Relaxed point defects in Ni5O8 (R-3m)

Each is one defect in a periodic cell, named by the atoms that it adds and removes. Nearby atoms may have rearranged, and its site needn't be the most stable one. Unless it was free, the lattice is the bulk crystal's, which may come from another functional.

One Ni vacancy (Ni39O64), relaxed in r2SCAN+U:
103
Lattice="5.6496 9.7853 0 0 -19.5707 0 0 6.5236 -9.6405" pbc="T T T"
Ni 2.829 1.635 -9.628
O 1.52 -8.893 -8.238
O 2.841 -6.621 -8.232
O 0.009 -6.517 -8.185
O 1.336 -4.012 -8.231
O 0.007 -1.757 -8.247
O 5.623 -1.734 -8.178
O 2.818 -1.625 -8.17
O 1.527 0.883 -8.225
O 4.131 0.882 -8.217
O 2.828 3.138 -8.217
O 0.001 3.255 -8.171
O 1.309 5.738 -8.178
O 4.357 5.764 -8.238
O 2.82 8.153 -8.19
O 4.131 10.672 -8.247
O 4.217 -4.087 -8.137
Ni 1.388 -12.245 -7.251
Ni 0.002 -9.798 -7.217
Ni 1.428 -7.331 -7.244
Ni 0.013 -4.881 -7.244
Ni 2.834 -4.886 -7.196
Ni 5.637 -4.893 -7.231
Ni 4.229 -2.455 -7.231
Ni 1.411 -2.443 -7.232
Ni 2.826 0.001 -7.219
Ni 1.412 2.449 -7.219
Ni 4.246 2.453 -7.225
Ni 2.813 4.902 -7.217
Ni 4.231 7.341 -7.242
Ni 2.822 9.781 -7.242
Ni 5.649 9.786 -7.241
Ni 4.238 12.231 -7.233
O 2.824 -8.153 -6.293
O 1.374 -5.729 -6.272
O 0 -3.261 -6.292
O 5.637 -3.268 -6.29
O 2.834 1.638 -6.271
O 1.53 -10.656 -6.233
O 0.025 -8.01 -6.228
O 4.306 -5.784 -6.222
O 2.793 -3.162 -6.222
O 1.516 -0.882 -6.224
O 4.12 -0.892 -6.218
O 1.286 4.016 -6.218
O 4.374 4.028 -6.227
O 2.834 6.654 -6.233
O 4.127 8.908 -6.245
O 5.642 11.541 -6.224
Ni 0.015 -6.514 -4.816
Ni 5.641 -6.525 -4.81
Ni 2.818 -1.635 -4.809
Ni 2.819 8.153 -4.835
O 1.519 -12.169 -3.416
O 2.814 -9.907 -3.422
O 1.323 -7.276 -3.396
O 4.335 -7.263 -3.412
O 0.009 -5.003 -3.398
O 5.646 -5.017 -3.407
O 1.527 -2.396 -3.412
O 4.127 -2.385 -3.406
O 2.832 -0.129 -3.416
O 0 0.001 -3.352
O 5.649 0.006 -3.359
O 1.303 2.518 -3.417
O 4.349 2.511 -3.41
O 2.829 4.891 -3.36
O 4.125 7.394 -3.422
O 2.823 -4.892 -3.346
Ni 1.411 -15.494 -2.41
Ni 0 -13.046 -2.398
Ni 1.414 -10.6 -2.416
Ni 0.003 -8.154 -2.407
Ni 2.836 -8.159 -2.431
Ni 1.419 -5.704 -2.395
Ni 4.24 -5.708 -2.4
Ni 2.825 -3.258 -2.4
Ni 0 -3.248 -2.43
Ni 1.401 -0.809 -2.398
Ni 4.235 -0.815 -2.409
Ni 2.815 1.626 -2.431
Ni 4.238 4.081 -2.407
Ni 2.825 6.526 -2.416
Ni 4.241 8.974 -2.41
Ni 5.648 11.406 -2.398
O 0.002 -16.305 -1.459
O 2.82 -11.418 -1.471
O 4.291 -9.008 -1.474
O 0 -6.522 -1.454
O 2.828 -1.629 -1.458
O 1.34 0.776 -1.467
O 5.641 8.226 -1.473
O 1.527 -13.924 -1.403
O 0.003 -11.285 -1.403
O 1.311 -9.03 -1.414
O 2.827 -6.403 -1.401
O 1.517 -4.135 -1.401
O 4.128 -4.139 -1.391
O 4.346 0.759 -1.413
O 2.829 3.386 -1.413
O 4.133 5.652 -1.414
Ni 0.005 -9.781 -0.008
Ni 2.83 4.897 -0.009
